Relaxed structures: P-3m1 Ta2C(01-11) on P4/mmm NbIr(101)

3 cells of Ta2C(01-11) on 4 of NbIr(101), with [10-1-1] along [1-2-1]; the film is strained by +3.1% and +1.5% in the plane and −1.3% along its normal. The learned potential PET-MAD placed the film on the substrate, for up to three pairs of terminations. DFT then relaxed up to 6 Å on each side of the interface, with the rest of the substrate held and the rest of the film rigid, and the same atoms of each slab alone.

The strained slab of P-3m1 Ta2C(01-11) alone (15 C and 30 Ta atoms), relaxed in r2SCAN+rVV10:
45
Lattice="5.7058 4.7974 0 -5.7058 4.7974 0 0 0 23.04" pbc="T T F"
C -2.848 2.835 6.749
C 2.858 4.434 6.749
C -2.848 6.033 6.749
Ta 1.378 2.833 6.847
Ta -4.328 4.432 6.847
Ta 1.378 6.031 6.847
Ta -1.376 1.238 7.076
Ta -1.377 4.436 7.076
Ta -1.377 7.635 7.076
Ta -3.043 2.837 9.055
Ta 2.663 4.436 9.055
Ta -3.043 6.035 9.055
C -1.505 4.436 9.196
C 4.201 6.035 9.196
C -1.505 7.634 9.196
Ta 0.038 2.839 9.367
Ta 0.038 6.037 9.367
Ta 0.038 9.235 9.367
Ta -1.735 4.423 11.345
Ta 3.971 6.022 11.345
Ta -1.735 7.621 11.345
C -0.198 2.843 11.521
C -0.198 6.041 11.521
C -0.198 9.24 11.521
Ta 1.34 1.264 11.697
Ta 1.34 4.463 11.697
Ta 1.34 7.661 11.697
Ta -0.419 2.848 13.687
Ta 5.287 4.447 13.687
Ta -0.419 6.046 13.687
C 1.117 1.254 13.863
C 1.117 4.452 13.863
C 1.117 7.651 13.863
Ta 2.647 2.861 13.965
Ta -3.059 4.46 13.965
Ta 2.647 6.059 13.965
Ta 1.014 1.259 15.957
Ta 1.014 4.457 15.957
Ta 1.014 7.656 15.957
Ta -1.751 2.862 16.199
Ta 3.954 4.461 16.199
Ta -1.751 6.06 16.199
C 2.508 2.86 16.256
C -3.198 4.459 16.256
C 2.508 6.058 16.256
